Relaxed structures: Cmce P(010) on Fd-3m Si(100)

6 cells of P(010) on 6 of Si(100), with [10-1] along [001]; the film is strained by +3.0% and −2.8% in the plane and +0.3% along its normal. The learned potential PET-MAD placed the film on the substrate, for up to three pairs of terminations. DFT then relaxed up to 6 Å on each side of the interface, with the rest of the substrate held and the rest of the film rigid, and the same atoms of each slab alone.

The interface (H12P120Si102), relaxed in r2SCAN+rVV10:
234
Lattice="3.8403 3.8403 0 -11.5209 11.5209 0 0 0 64" pbc="T T F"
H -1.918 5.5 7.751
H 1.923 5.5 7.751
H -5.758 9.34 7.751
H -1.918 9.34 7.751
H -9.598 13.18 7.751
H -5.758 13.18 7.751
H -1.926 3.691 8.901
H 1.915 3.691 8.901
H -5.766 7.531 8.901
H -1.926 7.531 8.901
H -9.606 11.371 8.901
H -5.766 11.371 8.901
Si -1.92 2.223 9.125
Si 1.92 2.223 9.125
Si -5.761 6.063 9.125
Si -1.92 6.063 9.125
Si -9.601 9.904 9.125
Si -5.761 9.904 9.125
Si -0.001 1.895 10.416
Si -3.842 5.736 10.416
Si -0.001 5.736 10.416
Si -7.682 9.576 10.416
Si -3.842 9.576 10.416
Si -7.682 13.416 10.416
Si 0 3.818 11.773
Si -3.84 7.658 11.773
Si 0 7.658 11.773
Si -7.68 11.498 11.773
Si -3.84 11.498 11.773
Si -7.68 15.339 11.773
Si -1.92 3.842 13.129
Si 1.92 3.842 13.129
Si -5.761 7.683 13.129
Si -1.92 7.683 13.129
Si -9.601 11.523 13.129
Si -5.761 11.523 13.129
Si -1.92 1.92 14.483
Si 1.92 1.92 14.483
Si -5.76 5.76 14.483
Si -1.92 5.76 14.483
Si -9.601 9.601 14.483
Si -5.76 9.601 14.483
Si 0 1.92 15.841
Si -3.84 5.76 15.841
Si 0 5.76 15.841
Si -7.681 9.601 15.841
Si -3.84 9.601 15.841
Si -7.681 13.441 15.841
Si 0 0 17.199
Si -3.84 3.84 17.199
Si 0 3.84 17.199
Si -7.681 7.681 17.199
Si -3.84 7.681 17.199
Si -7.681 11.521 17.199
Si -1.92 3.84 18.556
Si 1.92 3.84 18.556
Si -5.76 7.681 18.556
Si -1.92 7.681 18.556
Si -9.601 11.521 18.556
Si -5.76 11.521 18.556
Si -1.92 1.92 19.914
Si 1.92 1.92 19.914
Si -5.76 5.76 19.914
Si -1.92 5.76 19.914
Si -9.601 9.601 19.914
Si -5.76 9.601 19.914
Si 0 1.92 21.272
Si -3.84 5.76 21.272
Si 0 5.76 21.272
Si -7.681 9.601 21.272
Si -3.84 9.601 21.272
Si -7.681 13.441 21.272
Si 0 0 22.63
Si -3.84 3.84 22.63
Si 0 3.84 22.63
Si -7.681 7.681 22.63
Si -3.84 7.681 22.63
Si -7.681 11.521 22.63
Si -1.92 3.84 23.987
Si 1.92 3.84 23.987
Si -5.76 7.681 23.987
Si -1.92 7.681 23.987
Si -9.601 11.521 23.987
Si -5.76 11.521 23.987
Si -1.92 1.92 25.345
Si 1.92 1.92 25.345
Si -5.76 5.76 25.345
Si -1.92 5.76 25.345
Si -9.601 9.601 25.345
Si -5.76 9.601 25.345
Si 0.001 1.955 26.638
Si -3.842 5.756 26.662
Si -7.679 9.578 26.656
Si -7.672 13.472 26.735
Si -0.005 5.772 26.771
Si -3.846 9.569 26.761
Si 0.015 0.12 28.036
Si -7.668 11.466 28.004
Si -0.005 3.779 28.083
Si -3.849 3.926 28.096
Si -3.873 7.58 28.103
Si -7.671 7.711 28.063
Si 1.945 3.863 29.416
Si -5.77 11.52 29.384
Si -9.558 11.594 29.368
Si -1.921 3.828 29.485
Si -5.803 7.663 29.511
Si -1.947 7.689 29.462
Si -8.773 13.493 30.55
Si -6.323 13.494 30.511
Si -1.19 5.766 30.619
Si 1.228 5.731 30.661
Si -5.199 9.633 30.694
Si -2.773 9.585 30.683
P -7.801 8.187 32.62
P -9.451 9.727 32.713
P -3.489 6.964 32.758
P -2.288 8.828 32.778
P -5.82 9.061 32.825
P -8.868 13.756 32.81
P -1.536 5.883 32.936
P -7.341 12.153 32.92
P -0.349 2.893 33.002
P 1.512 5.761 32.979
P -0.014 7.527 32.954
P 0.842 1.008 33.063
P -2.549 9.73 34.721
P -5.778 10.077 34.844
P -4.008 11.404 34.755
P -4.275 6.582 34.895
P -3.647 4.443 35.122
P -7.3 11.707 35.084
P -0.279 3.483 35.199
P -1.608 5.214 35.22
P 1.523 4.76 35.27
P -10.568 12.07 35.273
P 2.945 3.194 35.424
P -9.089 10.492 35.455
P -0.668 1.807 38.439
P 1.202 2.937 38.431
P -1.999 3.577 38.431
P -0.028 6.288 38.439
P -3.229 6.928 38.439
P -6.429 7.568 38.439
P -1.359 8.057 38.431
P -4.559 8.697 38.431
P -7.759 9.337 38.431
P -5.789 12.048 38.439
P -8.989 12.688 38.439
P -7.119 13.818 38.431
P -0.714 1.014 40.547
P 1.255 3.727 40.538
P -1.945 4.367 40.538
P -0.074 5.494 40.547
P -3.274 6.134 40.547
P -6.475 6.774 40.547
P -1.305 8.847 40.538
P -4.505 9.487 40.538
P -7.706 10.127 40.538
P -5.835 11.254 40.547
P -9.035 11.894 40.547
P -7.066 14.608 40.538
P 0.932 1.487 43.785
P -0.399 3.257 43.777
P -3.599 3.897 43.777
P 1.572 5.968 43.785
P -1.628 6.608 43.785
P -4.829 7.248 43.785
P -2.959 8.377 43.777
P -6.159 9.017 43.777
P -9.359 9.657 43.777
P -4.189 11.728 43.785
P -7.389 12.368 43.785
P -8.719 14.138 43.777
P 2.855 3.407 45.884
P -0.345 4.047 45.884
P -3.545 4.687 45.884
P 1.526 5.174 45.893
P -1.674 5.814 45.893
P -4.875 6.454 45.893
P -2.905 9.167 45.884
P -6.105 9.807 45.884
P -9.306 10.447 45.884
P -4.234 10.934 45.893
P -7.435 11.574 45.893
P -10.635 12.214 45.893
P -0.668 1.807 49.131
P 1.202 2.937 49.122
P -1.999 3.577 49.122
P -0.028 6.288 49.131
P -3.229 6.928 49.131
P -6.429 7.568 49.131
P -1.359 8.057 49.122
P -4.559 8.697 49.122
P -7.759 9.337 49.122
P -5.789 12.048 49.131
P -8.989 12.688 49.131
P -7.119 13.818 49.122
P -0.714 1.014 51.238
P 1.255 3.727 51.23
P -1.945 4.367 51.23
P -0.074 5.494 51.238
P -3.274 6.134 51.238
P -6.475 6.774 51.238
P -1.305 8.847 51.23
P -4.505 9.487 51.23
P -7.706 10.127 51.23
P -5.835 11.254 51.238
P -9.035 11.894 51.238
P -7.066 14.608 51.23
P 0.93 1.437 54.447
P -0.4 3.203 54.441
P -3.6 3.842 54.441
P 1.57 5.918 54.447
P -1.631 6.558 54.447
P -4.831 7.198 54.447
P -2.96 8.323 54.441
P -6.161 8.963 54.441
P -9.361 9.603 54.441
P -4.191 11.678 54.447
P -7.391 12.318 54.447
P -8.721 14.083 54.441
P 2.852 3.358 56.528
P -0.348 3.998 56.528
P -3.548 4.638 56.528
P 1.522 5.117 56.535
P -1.678 5.757 56.535
P -4.878 6.397 56.535
P -2.908 9.118 56.528
P -6.108 9.759 56.528
P -9.309 10.399 56.528
P -4.238 10.877 56.535
P -7.438 11.517 56.535
P -10.639 12.157 56.535

The strained slab of Cmce P(010) alone (P120), relaxed in r2SCAN+rVV10:
120
Lattice="3.8403 3.8403 0 -11.5209 11.5209 0 0 0 38.4" pbc="T T F"
P 1.127 1.765 7.468
P -2.072 2.404 7.466
P -0.198 3.531 7.472
P -3.398 4.169 7.472
P -1.433 6.883 7.465
P -4.635 7.524 7.466
P -7.834 8.165 7.467
P -2.759 8.649 7.473
P -5.958 9.291 7.472
P -9.159 9.931 7.473
P -7.194 12.646 7.468
P -8.52 14.411 7.473
P 3.046 3.68 9.583
P -0.153 4.319 9.583
P -3.353 4.959 9.582
P 1.72 5.454 9.575
P -1.479 6.092 9.575
P -4.68 6.732 9.575
P -2.713 9.438 9.583
P -5.913 10.08 9.583
P -9.114 10.721 9.583
P -4.039 11.213 9.575
P -7.239 11.854 9.576
P -10.44 12.495 9.577
P -0.503 1.926 12.808
P 1.366 3.056 12.8
P -1.834 3.696 12.8
P 0.137 6.407 12.808
P -3.064 7.047 12.808
P -6.264 7.687 12.808
P -1.194 8.176 12.8
P -4.394 8.816 12.8
P -7.594 9.456 12.8
P -5.624 12.167 12.808
P -8.824 12.807 12.808
P -6.954 13.937 12.8
P -0.549 1.133 14.916
P 1.42 3.846 14.907
P -1.78 4.486 14.907
P -4.98 5.126 14.907
P 0.091 5.613 14.916
P -3.109 6.253 14.916
P -6.31 6.893 14.916
P -4.34 9.606 14.907
P -7.541 10.246 14.907
P -10.741 10.886 14.907
P -5.67 11.373 14.916
P -8.87 12.013 14.916
P -0.234 3.376 18.145
P -3.434 4.016 18.145
P -2.794 8.496 18.145
P -5.994 9.136 18.145
P -9.194 9.776 18.145
P -8.554 14.257 18.145
P 1.097 1.606 18.154
P -2.103 2.246 18.154
P -1.463 6.727 18.154
P -4.664 7.367 18.154
P -7.864 8.007 18.154
P -7.224 12.487 18.154
P 3.02 3.526 20.253
P -0.18 4.166 20.253
P -3.38 4.806 20.253
P 1.691 5.293 20.262
P -1.509 5.933 20.262
P -4.71 6.573 20.262
P -2.74 9.286 20.253
P -5.94 9.926 20.253
P -9.141 10.566 20.253
P -4.07 11.053 20.262
P -7.27 11.693 20.262
P -10.47 12.333 20.262
P -0.503 1.926 23.499
P 1.366 3.056 23.491
P -1.834 3.696 23.491
P 0.137 6.407 23.499
P -3.064 7.047 23.499
P -6.264 7.687 23.499
P -1.194 8.176 23.491
P -4.394 8.816 23.491
P -7.594 9.456 23.491
P -5.624 12.167 23.499
P -8.824 12.807 23.499
P -6.954 13.937 23.491
P -0.549 1.133 25.607
P 1.42 3.846 25.598
P -1.78 4.486 25.598
P -4.98 5.126 25.598
P 0.091 5.613 25.607
P -3.109 6.253 25.607
P -6.31 6.893 25.607
P -4.34 9.606 25.598
P -7.541 10.246 25.598
P -10.741 10.886 25.598
P -5.67 11.373 25.607
P -8.87 12.013 25.607
P 1.095 1.556 28.816
P -2.106 2.196 28.816
P -0.235 3.322 28.81
P -3.436 3.962 28.81
P -1.466 6.677 28.816
P -4.666 7.317 28.816
P -7.866 7.957 28.816
P -2.795 8.442 28.81
P -5.996 9.082 28.81
P -9.196 9.722 28.81
P -7.226 12.437 28.816
P -8.556 14.202 28.81
P 3.017 3.477 30.897
P -0.183 4.117 30.897
P -3.383 4.757 30.897
P 1.687 5.236 30.904
P -1.513 5.876 30.904
P -4.713 6.516 30.904
P -2.743 9.238 30.897
P -5.943 9.878 30.897
P -9.144 10.518 30.897
P -4.073 10.996 30.904
P -7.273 11.636 30.904
P -10.474 12.277 30.904
